Relaxed point defects in Zn2InAgS4 (Pmn21)

Each is one defect in a periodic cell, named by the atoms that it adds and removes. Nearby atoms may have rearranged, and its site needn't be the most stable one. Unless it was free, the lattice is the bulk crystal's, which may come from another functional.

Na in place of one Zn atom (Ag8In8NaS32Zn15, charge +1), relaxed in r2SCAN:
64
Lattice="7.8758 6.855 -6.5035 7.8758 -6.855 -6.5035 -7.8758 6.855 -6.5035" pbc="T T T"
S 5.889 7.817 -17.265
S 7.849 4.493 -16.796
Zn 5.88 5.697 -16.289
Ag 3.981 9.095 -16.159
S 6.011 6.021 -13.988
S 4.376 2.486 -13.864
S 2.066 5.815 -13.946
S 7.951 2.11 -13.738
S 11.729 2.188 -13.685
S 3.853 9.28 -13.649
Zn 13.685 1.059 -13.112
Na 1.994 2.21 -13.071
In 4.148 4.762 -13.076
Zn 5.883 8.154 -13.117
Zn 9.839 1.049 -12.981
Zn 5.989 1.117 -13.008
Ag 7.814 4.524 -12.956
Zn 1.962 7.969 -13.038
Ag 0.053 4.687 -12.924
Ag 0.004 11.421 -12.826
S 2.051 0.564 -10.86
S 5.896 7.842 -10.803
S 5.938 0.97 -10.678
S -1.953 7.775 -10.693
S 1.898 7.821 -10.707
S 11.809 -2.155 -10.583
S 9.86 1.005 -10.645
S 3.898 4.7 -10.595
S 7.897 -2.235 -10.531
S -0.004 4.495 -10.435
S 7.804 4.564 -10.405
S 4.023 -2.31 -10.294
In -0.008 2.065 -9.898
Zn 9.851 -1.154 -9.782
In 7.898 2.163 -9.751
Zn -2.013 5.65 -9.758
Zn 1.934 5.697 -9.791
Zn 5.837 5.751 -9.791
Zn 5.978 -1.158 -9.727
Ag 4.189 2.414 -9.678
Ag 3.909 8.923 -9.683
In -0.044 8.959 -9.698
Zn 1.985 -1.418 -9.544
S 1.96 5.791 -7.457
S 5.916 5.762 -7.464
S 7.47 -4.481 -7.408
S 5.929 -0.969 -7.418
S 0.065 2.166 -7.416
S -2.137 5.826 -7.415
S 2.025 -1.064 -7.275
S 7.896 2.212 -7.271
S 3.946 2.241 -7.213
Ag -0.093 4.565 -6.552
In 4.063 -2.303 -6.549
Zn 1.977 1.163 -6.533
Zn 5.933 1.154 -6.512
In 3.923 4.632 -6.549
In -4.024 4.759 -6.23
S -6.042 6.423 -6.231
S 1.906 1.107 -4.18
S 3.896 -2.211 -4.052
Zn 1.875 -1.142 -3.981
In -0.141 2.259 -3.298
Ag 3.977 2.279 -3.306
